Relaxed structures from a DFT study of SiCH3 adsorbed on Mo(110) precovered with 12.5 C per nm²

They can include metastable forms and reference structures, such as a clean host or a free molecule. Learned potentials proposed many of the starting structures, and made any amorphous part.

A slab (C15H3Mo64Si), relaxed in rev-vdW-DF2 with the first 32 atoms held:
83
Lattice="10.9074 0 0 -3.6358 10.2836 0 0 0 25" pbc="T T F"
Mo 0 0 6
Mo 2.727 0 6
Mo 5.454 0 6
Mo 8.181 0 6
Mo -0.909 2.571 6
Mo 1.818 2.571 6
Mo 4.545 2.571 6
Mo 7.272 2.571 6
Mo -1.818 5.142 6
Mo 0.909 5.142 6
Mo 3.636 5.142 6
Mo 6.363 5.142 6
Mo -2.727 7.713 6
Mo 0 7.713 6
Mo 2.727 7.713 6
Mo 5.454 7.713 6
Mo 0.909 1.285 8.226
Mo 3.636 1.285 8.226
Mo 6.363 1.285 8.226
Mo 9.089 1.285 8.226
Mo 0 3.856 8.226
Mo 2.727 3.856 8.226
Mo 5.454 3.856 8.226
Mo 8.181 3.856 8.226
Mo -0.909 6.427 8.226
Mo 1.818 6.427 8.226
Mo 4.545 6.427 8.226
Mo 7.272 6.427 8.226
Mo -1.818 8.998 8.226
Mo 0.909 8.998 8.226
Mo 3.636 8.998 8.226
Mo 6.363 8.998 8.226
Mo 9.972 2.523 10.344
Mo 2.708 0.026 10.411
Mo 1.767 2.579 10.42
Mo 6.386 5.107 10.425
Mo 0.056 7.705 10.37
Mo 1.71 10.274 10.378
Mo 10.89 0.014 10.547
Mo 7.221 2.528 10.544
Mo 4.487 2.557 10.519
Mo 9.044 5.089 10.453
Mo 0.973 5.176 10.451
Mo 3.731 5.167 10.548
Mo -2.642 7.717 10.525
Mo 2.768 7.769 10.488
Mo 4.495 10.245 10.457
Mo 5.574 7.697 10.595
C 2.527 9.302 12.08
Mo -0.278 3.755 12.507
C 4.175 2.283 12.618
Mo 2.622 3.677 12.624
C 8.941 4.856 12.6
Mo -0.597 6.508 12.583
Mo 8.939 1.276 12.652
Mo 5.587 3.937 12.74
C 3.954 5.311 12.736
Mo 7.371 6.181 12.734
C 5.753 7.49 12.716
C -2.226 7.766 12.734
Mo 5.803 1.055 12.756
C 7.239 2.526 12.777
C 1.072 5.149 12.765
Mo 2.291 6.671 12.78
Mo -0.842 9.269 12.776
Mo 0.756 1.441 12.866
Mo 7.191 9.123 12.944
Mo 4.338 8.894 12.992
C 0.554 7.89 13.444
C 5.621 10.056 13.879
C 1.633 0.105 13.994
C -0.849 2.488 13.972
Mo 8.338 3.621 14.015
Mo 4.79 6.411 14.123
Mo 3.375 1.295 14.185
Mo 1.857 9.078 14.197
C 3.3 7.72 14.467
C 5.09 0.688 14.748
Si 6.62 5.002 14.987
H 4.604 6.329 16.277
C 5.508 5.67 16.435
H 5.116 4.79 16.962
H 6.157 6.26 17.097

A slab (C15H3Mo64Si), relaxed in rev-vdW-DF2 with the first 32 atoms held:
83
Lattice="10.9074 0 0 -3.6358 10.2836 0 0 0 25" pbc="T T F"
Mo 0 0 6
Mo 2.727 0 6
Mo 5.454 0 6
Mo 8.181 0 6
Mo -0.909 2.571 6
Mo 1.818 2.571 6
Mo 4.545 2.571 6
Mo 7.272 2.571 6
Mo -1.818 5.142 6
Mo 0.909 5.142 6
Mo 3.636 5.142 6
Mo 6.363 5.142 6
Mo -2.727 7.713 6
Mo 0 7.713 6
Mo 2.727 7.713 6
Mo 5.454 7.713 6
Mo 0.909 1.285 8.226
Mo 3.636 1.285 8.226
Mo 6.363 1.285 8.226
Mo 9.089 1.285 8.226
Mo 0 3.856 8.226
Mo 2.727 3.856 8.226
Mo 5.454 3.856 8.226
Mo 8.181 3.856 8.226
Mo -0.909 6.427 8.226
Mo 1.818 6.427 8.226
Mo 4.545 6.427 8.226
Mo 7.272 6.427 8.226
Mo -1.818 8.998 8.226
Mo 0.909 8.998 8.226
Mo 3.636 8.998 8.226
Mo 6.363 8.998 8.226
Mo 9.972 2.523 10.344
Mo 2.708 0.026 10.411
Mo 1.767 2.579 10.42
Mo 6.386 5.107 10.425
Mo 0.057 7.706 10.37
Mo 1.709 10.275 10.378
Mo 10.89 0.013 10.547
Mo 7.221 2.528 10.545
Mo 4.488 2.558 10.52
Mo 9.044 5.089 10.453
Mo 0.973 5.176 10.451
Mo 3.731 5.167 10.548
Mo -2.642 7.718 10.524
Mo 2.768 7.769 10.488
Mo 4.494 10.244 10.458
Mo 5.574 7.697 10.595
C 2.529 9.304 12.078
Mo -0.278 3.755 12.507
C 4.175 2.283 12.618
Mo 2.622 3.677 12.624
C 8.94 4.855 12.599
Mo -0.597 6.508 12.583
Mo 8.939 1.276 12.653
Mo 5.587 3.937 12.741
C 3.955 5.31 12.737
Mo 7.371 6.181 12.733
C 5.752 7.489 12.716
C -2.226 7.766 12.734
Mo 5.804 1.056 12.756
C 7.239 2.526 12.777
C 1.072 5.149 12.765
Mo 2.292 6.669 12.78
Mo -0.843 9.27 12.776
Mo 0.756 1.44 12.867
Mo 7.19 9.123 12.943
Mo 4.338 8.895 12.992
C 0.556 7.892 13.438
C 5.622 10.055 13.879
C 1.634 0.105 13.995
C -0.849 2.488 13.972
Mo 8.338 3.621 14.015
Mo 4.79 6.411 14.124
Mo 3.375 1.295 14.185
Mo 1.857 9.078 14.196
C 3.3 7.72 14.467
C 5.09 0.687 14.748
Si 6.623 5.005 14.987
H 4.632 6.365 16.282
C 5.532 5.7 16.438
H 5.141 4.832 16.986
H 6.196 6.295 17.08

A slab (C15H3Mo64Si), relaxed in rev-vdW-DF2 with the first 32 atoms held:
83
Lattice="10.9074 0 0 -3.6358 10.2836 0 0 0 25" pbc="T T F"
Mo 0 0 6
Mo 2.727 0 6
Mo 5.454 0 6
Mo 8.181 0 6
Mo -0.909 2.571 6
Mo 1.818 2.571 6
Mo 4.545 2.571 6
Mo 7.272 2.571 6
Mo -1.818 5.142 6
Mo 0.909 5.142 6
Mo 3.636 5.142 6
Mo 6.363 5.142 6
Mo -2.727 7.713 6
Mo 0 7.713 6
Mo 2.727 7.713 6
Mo 5.454 7.713 6
Mo 0.909 1.285 8.226
Mo 3.636 1.285 8.226
Mo 6.363 1.285 8.226
Mo 9.089 1.285 8.226
Mo 0 3.856 8.226
Mo 2.727 3.856 8.226
Mo 5.454 3.856 8.226
Mo 8.181 3.856 8.226
Mo -0.909 6.427 8.226
Mo 1.818 6.427 8.226
Mo 4.545 6.427 8.226
Mo 7.272 6.427 8.226
Mo -1.818 8.998 8.226
Mo 0.909 8.998 8.226
Mo 3.636 8.998 8.226
Mo 6.363 8.998 8.226
Mo 4.553 10.268 10.344
Mo 2.698 0.033 10.389
Mo 9.971 2.535 10.44
Mo 6.369 5.121 10.424
Mo 0.034 7.687 10.367
Mo 1.764 10.253 10.441
Mo 10.895 0.009 10.504
Mo 7.189 2.535 10.523
Mo 1.751 2.556 10.463
Mo 4.466 2.553 10.511
Mo 0.953 5.147 10.493
Mo 9.03 5.053 10.47
Mo 3.709 5.225 10.518
Mo -2.641 7.695 10.497
Mo 2.751 7.763 10.481
Mo 5.538 7.697 10.561
C 1.95 9.149 12.217
Mo 8.781 1.185 12.574
C 4.12 2.284 12.592
C 1.003 5.181 12.645
Mo -0.667 6.494 12.635
C -2.302 7.763 12.645
C 7.152 2.534 12.699
Mo -0.358 3.747 12.678
Mo 2.579 3.733 12.721
Mo 5.485 3.977 12.712
C 8.858 4.84 12.678
C 3.892 5.423 12.714
Mo 7.284 6.181 12.731
C 5.677 7.665 12.714
Mo 4.071 8.981 12.713
Mo -0.808 9.22 12.75
Mo 5.722 1.066 12.825
Mo 2.191 6.746 12.791
Mo 7.163 9.11 12.785
Mo 0.588 1.407 13.054
C 0.344 7.699 13.794
C -2.076 10.207 13.889
C 9.763 2.28 14.001
Mo 8.165 3.561 14.036
Mo 3.214 1.296 14.143
C 1.738 2.763 14.133
Mo 4.725 6.574 14.073
Mo 1.68 9.088 14.264
C 3.271 7.886 14.433
C 4.957 0.701 14.811
Si 6.464 5.026 14.964
H 4.485 6.403 16.223
C 5.357 5.706 16.403
H 4.91 4.834 16.901
H 6.003 6.258 17.099

A slab (C14Mo64), relaxed in rev-vdW-DF2 with the first 32 atoms held:
78
Lattice="10.9074 0 0 -3.6358 10.2836 0 0 0 25" pbc="T T F"
Mo 0 0 6
Mo 2.727 0 6
Mo 5.454 0 6
Mo 8.181 0 6
Mo -0.909 2.571 6
Mo 1.818 2.571 6
Mo 4.545 2.571 6
Mo 7.272 2.571 6
Mo -1.818 5.142 6
Mo 0.909 5.142 6
Mo 3.636 5.142 6
Mo 6.363 5.142 6
Mo -2.727 7.713 6
Mo 0 7.713 6
Mo 2.727 7.713 6
Mo 5.454 7.713 6
Mo 0.909 1.285 8.226
Mo 3.636 1.285 8.226
Mo 6.363 1.285 8.226
Mo 9.089 1.285 8.226
Mo 0 3.856 8.226
Mo 2.727 3.856 8.226
Mo 5.454 3.856 8.226
Mo 8.181 3.856 8.226
Mo -0.909 6.427 8.226
Mo 1.818 6.427 8.226
Mo 4.545 6.427 8.226
Mo 7.272 6.427 8.226
Mo -1.818 8.998 8.226
Mo 0.909 8.998 8.226
Mo 3.636 8.998 8.226
Mo 6.363 8.998 8.226
Mo 0.032 7.684 10.35
Mo 2.712 0.026 10.398
Mo 9.973 2.535 10.444
Mo 6.371 5.12 10.409
Mo 1.738 10.256 10.408
Mo 4.549 10.27 10.379
Mo 10.898 0.018 10.508
Mo 7.206 2.526 10.514
Mo 1.747 2.562 10.476
Mo 4.471 2.556 10.493
Mo 9.039 5.048 10.465
Mo 0.964 5.147 10.503
Mo 3.708 5.222 10.511
Mo -2.637 7.704 10.478
Mo 2.762 7.774 10.508
Mo 5.539 7.708 10.559
C 2.163 9.162 12.201
Mo 8.804 1.221 12.61
C 4.139 2.273 12.58
Mo 5.51 3.961 12.628
Mo 7.271 6.208 12.641
Mo -0.652 6.502 12.617
C -2.282 7.771 12.626
C 7.157 2.54 12.748
Mo 2.61 3.728 12.737
Mo -0.394 3.781 12.66
C 8.838 4.888 12.749
C 1.018 5.172 12.682
C 5.723 7.633 12.728
Mo 5.746 1.052 12.787
C 3.945 5.393 12.774
Mo 2.254 6.717 12.797
Mo 4.191 8.98 12.793
Mo 7.204 9.13 12.791
Mo -0.808 9.229 12.753
Mo 0.601 1.459 13.114
C 0.418 7.747 13.702
C -2.076 10.221 13.897
C 9.767 2.352 14.042
Mo 3.257 1.28 14.139
Mo 8.167 3.584 14.067
Mo 4.817 6.511 14.108
C 1.824 2.756 14.184
Mo 1.775 9.07 14.239
C 3.389 7.827 14.432
C 5.014 0.674 14.777
